Relaxed point defects in Ca3O3SnTe (Pmn21)

Each is one defect in a periodic cell, named by the atoms that it adds and removes. Nearby atoms may have rearranged, and its site needn't be the most stable one. Unless it was free, the lattice is the bulk crystal's, which may come from another functional.

One Ca vacancy (Ca29O30Sn10Te10), relaxed in r2SCAN:
79
Lattice="9.3502 0 -4.7227 14.0253 0 4.7227 18.7004 -14.2189 -14.1682" pbc="T T T"
O 25.71 -12.04 -16.483
O 23.375 -11.917 -14.169
O 28.046 -11.923 -14.151
Ca 21.028 -11.791 -14.149
Ca 25.712 -11.782 -14.142
Ca 30.389 -11.785 -14.136
Te 21.003 -8.668 -13.035
O 32.723 -14.052 -11.804
O 21.033 -12.041 -11.764
O 25.711 -12.031 -11.769
O 30.358 -12.01 -11.763
O 35.091 -12.018 -11.764
Ca 18.701 -11.807 -11.792
Ca 23.366 -11.813 -11.805
Ca 28.05 -11.797 -11.793
Ca 32.725 -11.772 -11.797
Ca 37.396 -11.8 -11.805
Sn 23.39 -8.427 -10.168
Sn 28.081 -8.432 -10.132
Sn 18.717 -8.237 -10.088
O 23.371 -11.885 -9.467
O 28.049 -11.922 -9.436
O 32.723 -11.904 -9.406
Ca 25.705 -11.787 -9.414
Ca 30.393 -11.794 -9.423
Te 25.713 -8.655 -8.31
Te 30.412 -8.672 -8.284
Te 16.378 -8.637 -8.321
Te 21.039 -8.639 -8.298
Sn 16.391 -5.158 -7.236
Sn 11.623 -5.123 -7.218
Sn 21.035 -5.143 -7.236
Sn 23.357 -8.362 -5.411
Sn 28.022 -8.413 -5.446
Te 14.014 -5.499 -5.287
Te 28.015 -5.495 -5.26
Te 18.722 -5.497 -5.246
Te 23.358 -5.43 -5.232
Te 9.36 -5.321 -5.148
Ca 11.57 -2.516 -4.847
O 14.018 -2.369 -4.777
Ca 16.358 -2.503 -4.74
O 18.696 -2.369 -4.674
O 9.351 -2.358 -4.475
Sn 16.334 -5.159 -2.509
Sn 21.088 -5.121 -2.454
Ca 13.992 -2.457 -2.461
O 20.878 -3.077 -2.374
O 25.868 -3.077 -2.409
O 7.032 -3.02 -2.365
O 11.686 -3.022 -2.387
O 16.338 -3.015 -2.397
Ca 4.709 -2.485 -2.412
O 4.675 -0.162 -2.373
O 14.017 -0.112 -2.398
Ca 7.024 -0.004 -2.361
Ca 11.685 -0.01 -2.352
Ca 9.378 -2.464 -2.274
Ca 18.66 -2.48 -2.333
O 9.352 -0.126 -2.323
Ca 16.345 0.001 -2.343
O 14.019 -2.331 -0.26
Ca 21.154 -2.51 -0.093
Ca 16.236 -2.508 0.05
O 18.707 -2.378 -0.006
O 2.326 -0.202 -0.004
O 7.008 -0.208 0.01
O 11.692 -0.195 0.022
O 16.352 -0.191 0.013
O 21.047 -0.195 0.004
Ca 14.019 -0.059 0.038
Ca 18.699 -0.064 0.002
Ca 23.377 -0.064 -0.03
Ca 4.657 -0.047 -0.03
Ca 9.361 -0.047 0.033
Ca 11.807 -2.511 0.083
O 9.345 -0.156 2.377
Ca 11.75 -0.001 2.376
Ca 16.295 -0.007 2.361
